Relaxed surfaces of SClCu2 (I-42d)

Miller indices refer to the conventional cell with roughly a = 5.3 Å, c = 10.5 Å. A slab's termination, or an adsorbate's site, needn't be the most stable one. Unless it was free, the lattice is the bulk crystal's, which may come from another functional.

A (101) slab (6 Cl, 12 Cu and 6 S atoms), relaxed in r2SCAN with the first 8 atoms held:
24
Lattice="5.3034 0 0 -2.6517 5.9201 0 0 0 27.6059" pbc="T T F"
Cu 1.326 5.238 11.812
S 2.652 3.545 12.238
Cu 1.512 1.768 12.831
S 0 5.911 13.423
Cu -1.326 4.217 13.85
Cl 0 2.357 14.609
Cu 3.792 0.58 15.202
Cl 2.652 4.723 15.794
S 0.161 0.077 7.106
Cu 3.884 1.323 7.805
Cu 1.758 4.686 8.45
S 2.349 2.536 8.621
Cu 0.839 0.918 9.002
Cl -0.056 4.788 9.918
Cu 3.677 3.028 10.332
Cl -0.048 1.241 11.111
Cu 1.316 2.891 16.594
S 2.702 1.219 16.992
Cu -1.163 5.512 17.782
S -0.152 3.567 18.078
Cu 3.887 1.87 18.781
Cl 2.492 5.817 19.32
Cu 1.538 3.702 19.381
Cl 2.719 2.381 20.656

A (101) slab (12 Cl, 24 Cu and 12 S atoms), relaxed in r2SCAN with the first 18 atoms held:
48
Lattice="5.3034 0 0 0 11.8401 0 0 0 28.3649" pbc="T T F"
Cl 0 2.357 11.812
Cl 2.652 8.277 11.812
Cu 3.792 0.58 12.404
Cu 1.14 6.5 12.404
Cl 2.652 4.723 12.997
Cl 0 10.643 12.997
Cu 1.326 2.863 13.756
Cu 3.978 8.783 13.756
S 2.652 1.169 14.182
S 0 7.089 14.182
Cu 4.164 5.312 14.775
Cu 1.512 11.232 14.775
S 0 3.535 15.368
S 2.652 9.455 15.368
Cu 3.978 1.842 15.794
Cu 1.326 7.762 15.794
Cl 2.652 5.901 16.553
Cl 0 11.821 16.553
Cl 0.156 4.697 6.856
Cl 2.897 6.952 8.025
Cl 5.188 1.35 8.183
Cu 4.222 3.472 8.181
Cu 1.471 8.416 8.6
Cu 1.255 5.193 8.775
S 5.194 9.574 9.349
Cu 4.258 11.532 9.363
S 2.556 3.541 9.507
Cu 4.467 7.521 9.646
Cu 1.418 1.705 9.889
S 0.115 5.814 10.594
S 2.567 0.022 10.656
Cu 1.365 10.02 10.944
Cu 3.971 4.218 11.03
Cu 1.14 4.177 17.119
Cu 3.815 10.134 17.141
Cl 2.713 2.363 17.684
Cl 5.238 8.207 17.778
S 2.432 10.712 18.783
Cu 1.584 0.967 19.036
S 0.398 4.646 19.136
Cu 1.744 8.669 19.143
Cu 4.322 6.34 19.252
Cu 4.141 11.527 19.713
Cu 5.165 2.717 20.123
Cu 2.313 4.984 20.2
S 2.602 7.116 20.302
S 0.354 0.707 20.764
Cl 3.25 3.255 21.216

A (112) slab (8 Cl, 16 Cu and 8 S atoms), relaxed in r2SCAN with the first 12 atoms held:
32
Lattice="6.4868 0 0 0 7.5001 0 0 0 26.3796" pbc="T T F"
S 2.151 0 11.002
S 5.394 1.875 11.002
Cl 2.151 3.75 11.002
Cl 5.394 5.625 11.002
Cu 5.466 2.007 13.19
Cu 2.223 7.369 13.19
Cu 2.071 3.882 13.404
Cu 5.314 5.494 13.404
Cl 6.47 0 14.062
Cl 3.226 1.875 14.062
S 6.47 3.75 14.062
S 3.226 5.625 14.062
S 4.297 3.799 7.737
S 0.997 5.72 7.783
Cl 1.105 1.893 7.944
Cu 3.124 5.616 7.896
Cl 4.441 7.433 7.938
Cu 3.354 1.876 8.049
Cu 6.471 3.841 8.02
Cu 4.385 3.535 9.948
Cu 1.134 5.828 9.954
Cu 4.237 0.132 10.338
Cu 0.998 1.749 10.335
Cu 0.462 3.749 16.204
Cu 3.369 6.295 16.157
Cu 5.988 7.366 16.402
S 0.794 1.728 16.914
Cl 1.089 5.726 16.998
Cu 2.873 1.627 17.394
Cu 5.276 2.035 17.58
Cl 3.84 3.722 17.592
S 4.247 7.463 17.782

A (102) slab (12 Cl, 24 Cu and 12 S atoms), relaxed in r2SCAN:
48
Lattice="5.3034 0 0 0 14.9855 0 0 0 23.7688" pbc="T T F"
S 2.925 5.843 6.826
S 2.432 9.225 6.98
Cl 2.476 2.221 7.184
Cl 2.491 13.23 7.264
Cu 1.625 4.413 7.745
Cu 1.629 7.285 7.737
Cu 1.778 11.122 7.805
Cu 1.607 0.255 7.902
Cu 3.975 9.657 8.403
Cu 3.842 1.81 9.043
Cu 3.483 5.754 8.959
S 5.124 0.029 9.092
Cl 5.218 3.866 9.09
Cl 5.21 7.683 9.106
S 5.284 11.259 9.074
Cu 4.076 13.082 9.086
Cu 1.212 0.179 10.786
S 2.643 1.839 10.916
Cu 1.563 3.749 10.958
S 2.635 5.675 10.968
Cl 2.655 9.42 11.027
Cu 1.091 11.187 10.958
Cl 2.619 13.112 10.969
Cu 1.386 7.478 11.109
Cl 0.003 3.681 12.742
Cu 4.038 5.624 12.659
Cu 3.743 1.915 12.811
S 5.287 7.427 12.801
Cu 4.215 9.352 12.811
Cl 5.27 14.975 12.8
S 5.294 11.262 12.852
Cu 3.864 12.922 12.983
Cu 1.424 0.019 14.683
S 2.633 1.842 14.694
Cl 2.558 5.419 14.663
Cl 2.566 9.235 14.679
Cu 1.19 11.291 14.726
S 2.473 13.072 14.676
Cu 0.831 7.347 14.81
Cu 1.324 3.445 15.366
Cu 4.259 12.846 15.867
Cu 4.43 1.979 15.964
Cu 4.28 5.816 16.032
Cu 4.277 8.688 16.023
Cl 5.142 14.857 16.505
Cl 5.127 10.881 16.585
S 5.084 3.876 16.788
S 0.274 7.258 16.943

A (213) slab (12 Cl, 24 Cu and 12 S atoms), relaxed in r2SCAN with the first 18 atoms held:
48
Lattice="6.4868 0 0 2.1679 11.6589 0 0 0 25.7736" pbc="T T F"
S 5.394 0.203 10.83
Cu 1.147 4.178 11.007
Cl 2.151 2.012 11.322
Cu 4.239 5.931 11.706
Cl 5.394 3.822 11.814
Cu 7.482 7.486 12.129
S 2.151 5.631 12.306
Cu 4.391 9.352 12.414
S 5.394 7.44 12.798
Cu 7.634 11.415 12.975
Cl 2.151 9.25 13.29
Cu 2.071 1.509 13.675
Cl 5.394 11.059 13.782
Cu 5.314 3.064 14.098
S 6.47 1.209 14.275
Cu 2.223 4.93 14.383
S 3.226 3.019 14.767
Cu 5.466 6.993 14.944
Cl 6.599 10.615 7.286
Cl 1.401 0.949 7.773
Cu 3.756 0.963 7.82
S 4.432 2.977 8.092
Cu 6.564 2.644 8.296
Cu 3.143 4.528 8.785
S 0.992 4.574 8.798
Cl 4.222 6.504 9.227
Cu 6.499 6.35 9.475
Cu 6.325 10.538 9.538
Cl 7.513 8.318 9.831
Cu 3.293 8.448 9.897
Cu 0.911 0.395 9.992
Cu 4.522 2.107 10.156
S 4.315 10.239 10.401
Cl 6.473 4.864 15.159
Cu 2.065 8.901 15.649
Cl 3.233 6.702 15.695
S 6.445 8.515 16.235
Cu 5.218 10.337 16.285
Cu 6.391 0.639 16.429
S 3.109 10.424 16.75
Cu 3.132 2.606 16.957
Cl 4.141 0.516 17.152
Cl 0.841 2.416 17.601
Cu 2.713 5.719 17.736
Cu 7.021 7.116 17.733
S 4.148 4.124 18.115
Cu 6.277 4.439 18.151
S 1.162 5.75 19.225
